Relaxed structures from a DFT study of SiClN(C(CH3)(NCH3))(CH3) adsorbed on Ni/Si-terminated NiSi(010) (axes b < a < c)

They can include metastable forms and reference structures, such as a clean host or a free molecule. Learned potentials proposed many of the starting structures, and made any amorphous part.

A slab (C4ClH9N2Ni40Si41), relaxed in rev-vdW-DF2 with the first 32 atoms held:
97
Lattice="11.2008 0 0 -5.6004 10.3126 0 0 0 25" pbc="T T F"
Ni 1.742 0.04 6
Ni 7.342 0.04 6
Si -0.473 0.931 6
Si 5.128 0.931 6
Ni 1.058 2.618 6
Ni 6.659 2.618 6
Si 3.273 3.509 6
Si 8.873 3.509 6
Ni 1.742 5.196 6
Ni 7.343 5.196 6
Si -0.473 6.087 6
Si 5.128 6.087 6
Ni 1.058 7.774 6
Ni 6.659 7.774 6
Si -2.328 8.666 6
Si 3.273 8.666 6
Si 2.328 1.647 7.682
Si 7.928 1.647 7.682
Ni -1.058 2.538 7.682
Ni 4.542 2.538 7.682
Si 0.473 4.225 7.682
Si 6.073 4.225 7.682
Ni -1.742 5.117 7.682
Ni 3.858 5.117 7.682
Si -3.273 6.803 7.682
Si 2.328 6.803 7.682
Ni -1.058 7.695 7.682
Ni 4.542 7.695 7.682
Si 0.473 9.382 7.682
Si 6.073 9.382 7.682
Ni -1.742 10.273 7.682
Ni 3.858 10.273 7.682
Si -0.399 0.935 9.279
Ni 1.087 2.644 9.348
Si 8.832 3.548 9.303
Si 3.237 8.628 9.324
Ni 1.781 0.043 9.366
Ni 7.308 0.036 9.372
Si 5.102 0.938 9.372
Ni 6.617 2.63 9.355
Si 3.311 3.505 9.388
Ni 1.769 5.2 9.356
Ni 7.329 5.224 9.372
Si -0.476 6.125 9.355
Si 5.13 6.085 9.364
Ni 1.049 7.784 9.363
Ni 6.678 7.79 9.407
Si -2.303 8.667 9.382
Ni 3.859 10.26 10.823
Si 8.001 1.683 10.932
Ni -1.06 2.555 10.863
Si 2.307 1.636 11.039
Si 0.452 4.248 10.993
Si 6.052 4.184 11.047
Ni -1.719 5.14 11.003
Si 2.37 6.782 11.027
Ni 4.543 7.681 11.018
Si 6.011 9.442 11.019
Ni 3.897 5.096 11.092
Si -3.245 6.818 11.088
Ni -1.105 7.728 11.128
Si 0.479 9.352 11.082
Ni -1.71 10.28 11.123
Ni 4.495 2.496 11.155
Ni 7.51 0.096 12.465
Ni 0.877 2.612 12.529
Ni 6.774 2.624 12.514
Ni 7.393 5.165 12.533
Ni 6.647 7.883 12.533
Si 10.495 0.923 12.634
Ni 1.733 5.2 12.553
Si -0.346 6.064 12.628
Ni 1.136 7.789 12.568
Ni 1.539 0.173 12.709
Si 5.341 0.866 12.69
Si 8.919 3.434 12.66
Si 5.299 6.079 12.662
Si 3.273 8.634 12.675
Si 3.168 3.496 12.779
Si -2.482 8.868 12.778
Si 2.362 1.723 14.089
N 4.931 0.562 14.489
N -1.694 8.757 14.45
H -2.782 6.97 14.575
H 5.552 2.548 14.749
C -1.004 9.709 15.088
C -2.108 7.562 15.21
C 5.552 1.609 15.327
H -1.244 6.931 15.468
H 6.598 1.368 15.573
H -2.663 7.842 16.118
H 4.965 1.778 16.24
Cl 1.98 2.002 16.157
C -0.633 9.505 16.53
H -0.517 8.444 16.765
H 0.308 10.011 16.769
H -1.419 9.916 17.186

A slab (C4ClH9N2Ni40Si41), relaxed in rev-vdW-DF2 with the first 32 atoms held:
97
Lattice="11.2008 0 0 -5.6004 10.3126 0 0 0 25" pbc="T T F"
Ni 1.742 0.04 6
Ni 7.342 0.04 6
Si -0.473 0.931 6
Si 5.128 0.931 6
Ni 1.058 2.618 6
Ni 6.659 2.618 6
Si 3.273 3.509 6
Si 8.873 3.509 6
Ni 1.742 5.196 6
Ni 7.343 5.196 6
Si -0.473 6.087 6
Si 5.128 6.087 6
Ni 1.058 7.774 6
Ni 6.659 7.774 6
Si -2.328 8.666 6
Si 3.273 8.666 6
Si 2.328 1.647 7.682
Si 7.928 1.647 7.682
Ni -1.058 2.538 7.682
Ni 4.542 2.538 7.682
Si 0.473 4.225 7.682
Si 6.073 4.225 7.682
Ni -1.742 5.117 7.682
Ni 3.858 5.117 7.682
Si -3.273 6.803 7.682
Si 2.328 6.803 7.682
Ni -1.058 7.695 7.682
Ni 4.542 7.695 7.682
Si 0.473 9.382 7.682
Si 6.073 9.382 7.682
Ni -1.742 10.273 7.682
Ni 3.858 10.273 7.682
Si 3.229 3.484 9.316
Ni 7.367 5.204 9.33
Si 5.192 6.108 9.291
Si 3.268 8.685 9.333
Ni 1.755 0.041 9.382
Ni 7.34 0.048 9.351
Si 5.134 0.921 9.365
Si -0.466 0.954 9.356
Ni 1.042 2.639 9.373
Ni 6.667 2.633 9.388
Si 8.877 3.509 9.357
Ni 1.714 5.204 9.367
Si -0.479 6.097 9.353
Ni 1.043 7.791 9.355
Ni 6.687 7.8 9.38
Si -2.308 8.67 9.368
Ni 3.855 5.117 10.833
Si 7.945 1.635 11.04
Si 2.376 1.657 11.019
Ni 4.54 2.544 10.994
Si 6.044 4.285 11.023
Ni -1.743 5.114 11.025
Si 2.385 6.84 10.975
Ni 4.561 7.694 10.977
Ni 3.88 10.282 11.002
Ni -1.092 2.568 11.08
Si 0.443 4.256 11.094
Si -3.295 6.752 11.062
Ni -1.094 7.672 11.078
Si 0.467 9.356 11.05
Si 6.049 9.372 11.054
Ni -1.706 10.261 11.1
Ni 1.715 0.1 12.526
Ni 1.11 2.659 12.546
Ni 6.626 2.677 12.511
Ni 1.865 5.269 12.516
Ni 1.158 7.814 12.548
Ni 7.366 0.057 12.567
Si 4.92 6.028 12.641
Si -2.47 8.662 12.64
Si -0.4 0.945 12.66
Si 5.234 0.931 12.68
Si 3.263 3.503 12.659
Si 8.733 3.491 12.729
Ni 7.159 5.269 12.703
Si -0.306 6.111 12.704
Ni 6.588 7.71 12.671
Si 3.276 8.638 12.697
N -2.272 7.971 14.224
Si -1.702 5.055 14.27
C -3.531 7.295 14.424
N 7.877 5.841 14.583
H -0.367 8.454 14.933
H -4.525 9.012 15.241
C -1.385 8.301 15.332
H 5.979 5.311 15.402
H 7.232 4.058 15.506
H 5.768 7.508 15.515
C 6.775 7.942 15.473
C 7.049 5.138 15.592
H -1.694 9.226 15.852
H -1.34 7.479 16.063
Cl -0.858 4.657 16.167
H -3.968 7.85 16.476
H 7.309 5.463 16.612

A slab (C4ClH9N2Ni40Si41), relaxed in rev-vdW-DF2 with the first 32 atoms held:
97
Lattice="11.2008 0 0 -5.6004 10.3126 0 0 0 25" pbc="T T F"
Ni 1.742 0.04 6
Ni 7.342 0.04 6
Si -0.473 0.931 6
Si 5.128 0.931 6
Ni 1.058 2.618 6
Ni 6.659 2.618 6
Si 3.273 3.509 6
Si 8.873 3.509 6
Ni 1.742 5.196 6
Ni 7.343 5.196 6
Si -0.473 6.087 6
Si 5.128 6.087 6
Ni 1.058 7.774 6
Ni 6.659 7.774 6
Si -2.328 8.666 6
Si 3.273 8.666 6
Si 2.328 1.647 7.682
Si 7.928 1.647 7.682
Ni -1.058 2.538 7.682
Ni 4.542 2.538 7.682
Si 0.473 4.225 7.682
Si 6.073 4.225 7.682
Ni -1.742 5.117 7.682
Ni 3.858 5.117 7.682
Si -3.273 6.803 7.682
Si 2.328 6.803 7.682
Ni -1.058 7.695 7.682
Ni 4.542 7.695 7.682
Si 0.473 9.382 7.682
Si 6.073 9.382 7.682
Ni -1.742 10.273 7.682
Ni 3.858 10.273 7.682
Ni 1.761 0.041 9.343
Si 5.138 0.93 9.347
Si -0.445 0.954 9.322
Ni 6.638 2.641 9.344
Si 3.269 3.507 9.338
Si 8.84 3.529 9.333
Ni 1.763 5.202 9.344
Si -0.455 6.102 9.333
Si 3.249 8.653 9.35
Ni 7.329 0.052 9.402
Ni 1.065 2.644 9.373
Ni 7.323 5.211 9.406
Si 5.136 6.067 9.351
Ni 1.065 7.773 9.355
Ni 6.658 7.777 9.352
Si -2.307 8.674 9.366
Ni 3.855 10.306 10.936
Si 2.349 1.619 11.007
Si 7.934 1.726 11.039
Ni 4.525 2.53 11.015
Ni -1.099 2.571 10.972
Si 0.467 4.271 11.023
Ni -1.711 5.148 11
Ni 3.902 5.057 11.034
Si -3.239 6.839 11.027
Ni 4.535 7.657 11.005
Si 6.02 9.379 10.982
Si 6.056 4.201 11.127
Si 2.349 6.727 11.057
Ni -1.054 7.68 11.066
Si 0.471 9.316 11.059
Ni -1.697 10.284 11.069
Ni 0.957 2.608 12.438
Ni 1.698 0.061 12.518
Ni 7.386 0.075 12.459
Ni 7.372 5.298 12.544
Ni 6.689 7.878 12.543
Si -0.452 0.871 12.627
Si 5.287 1.014 12.615
Ni 1.13 7.766 12.605
Si 3.252 8.68 12.598
Ni 6.765 2.706 12.716
Si 3.097 3.264 12.731
Si 8.858 3.569 12.66
Ni 1.82 5.143 12.716
Si -0.328 6.016 12.675
Si 5.229 6.184 12.728
Si -2.393 8.687 12.681
N 5.13 1.867 14.184
Si 3.532 5.497 14.213
C 3.958 2.764 14.431
N 4.331 4.097 14.916
H 6.543 0.557 15.032
H 2.685 1.084 15.036
C 5.649 1.115 15.353
C 2.946 2.1 15.376
H 2.022 2.696 15.402
H 6.334 3.876 15.582
H 4.91 0.387 15.725
Cl 3.12 6.779 15.845
C 5.357 4.244 15.941
H 5.935 1.783 16.173
H 5.473 5.308 16.186
H 3.34 2.041 16.403
H 5.089 3.717 16.875

A slab (C4ClH9N2Ni40Si41), relaxed in rev-vdW-DF2 with the first 32 atoms held:
97
Lattice="11.2008 0 0 -5.6004 10.3126 0 0 0 25" pbc="T T F"
Ni 1.742 0.04 6
Ni 7.342 0.04 6
Si -0.473 0.931 6
Si 5.128 0.931 6
Ni 1.058 2.618 6
Ni 6.659 2.618 6
Si 3.273 3.509 6
Si 8.873 3.509 6
Ni 1.742 5.196 6
Ni 7.343 5.196 6
Si -0.473 6.087 6
Si 5.128 6.087 6
Ni 1.058 7.774 6
Ni 6.659 7.774 6
Si -2.328 8.666 6
Si 3.273 8.666 6
Si 2.328 1.647 7.682
Si 7.928 1.647 7.682
Ni -1.058 2.538 7.682
Ni 4.542 2.538 7.682
Si 0.473 4.225 7.682
Si 6.073 4.225 7.682
Ni -1.742 5.117 7.682
Ni 3.858 5.117 7.682
Si -3.273 6.803 7.682
Si 2.328 6.803 7.682
Ni -1.058 7.695 7.682
Ni 4.542 7.695 7.682
Si 0.473 9.382 7.682
Si 6.073 9.382 7.682
Ni -1.742 10.273 7.682
Ni 3.858 10.273 7.682
Ni 1.77 0.045 9.332
Ni 7.331 0.053 9.341
Si -0.434 0.958 9.309
Si 8.842 3.53 9.336
Ni 1.769 5.188 9.342
Si -0.445 6.1 9.336
Si 5.144 6.084 9.331
Si 3.231 8.645 9.324
Si 5.12 0.964 9.371
Ni 1.08 2.641 9.39
Ni 6.627 2.645 9.372
Si 3.302 3.479 9.39
Ni 7.323 5.21 9.414
Ni 1.062 7.783 9.365
Ni 6.672 7.782 9.353
Si -2.292 8.68 9.365
Ni 3.851 10.278 10.886
Si 2.343 1.608 11.032
Si 7.942 1.655 11.004
Ni -1.111 2.552 10.961
Si 0.468 4.263 11.027
Ni -1.698 5.149 11.005
Ni 3.889 5.096 10.972
Si -3.209 6.857 11.024
Ni 4.527 7.684 10.977
Si 6.023 9.391 10.961
Si 6.014 4.214 11.112
Si 2.334 6.731 11.055
Ni -1.025 7.705 11.065
Si 0.532 9.353 11.075
Ni -1.685 10.281 11.056
Ni 4.467 2.549 11.226
Ni 0.887 2.569 12.432
Ni 1.658 0.057 12.525
Ni 7.375 5.284 12.496
Ni 6.695 7.895 12.53
Ni 7.457 0.069 12.583
Si 10.659 0.828 12.65
Ni 6.727 2.651 12.584
Si 8.823 3.526 12.636
Si 5.233 6.203 12.641
Ni 1.164 7.774 12.62
Si 3.316 8.67 12.637
Si 5.335 0.879 12.654
Si -0.328 6.053 12.666
Si -2.374 8.698 12.695
Ni 1.797 5.12 12.755
Si 2.948 3.189 12.969
Si 3.526 5.605 14.141
H 1.829 1.156 14.652
N 3.404 2.535 14.65
H 3.396 0.441 15.104
N 4.605 4.44 15.136
C 2.762 1.336 15.208
C 4.325 3.162 15.393
H 5.805 6.12 15.523
H 6.678 4.578 15.582
C 5.73 5.074 15.841
Cl 3.025 6.859 15.799
H 2.498 1.491 16.265
H 6.139 2.6 16.362
H 4.87 1.364 16.458
C 5.058 2.441 16.484
H 5.578 5.057 16.931
H 4.778 2.834 17.475
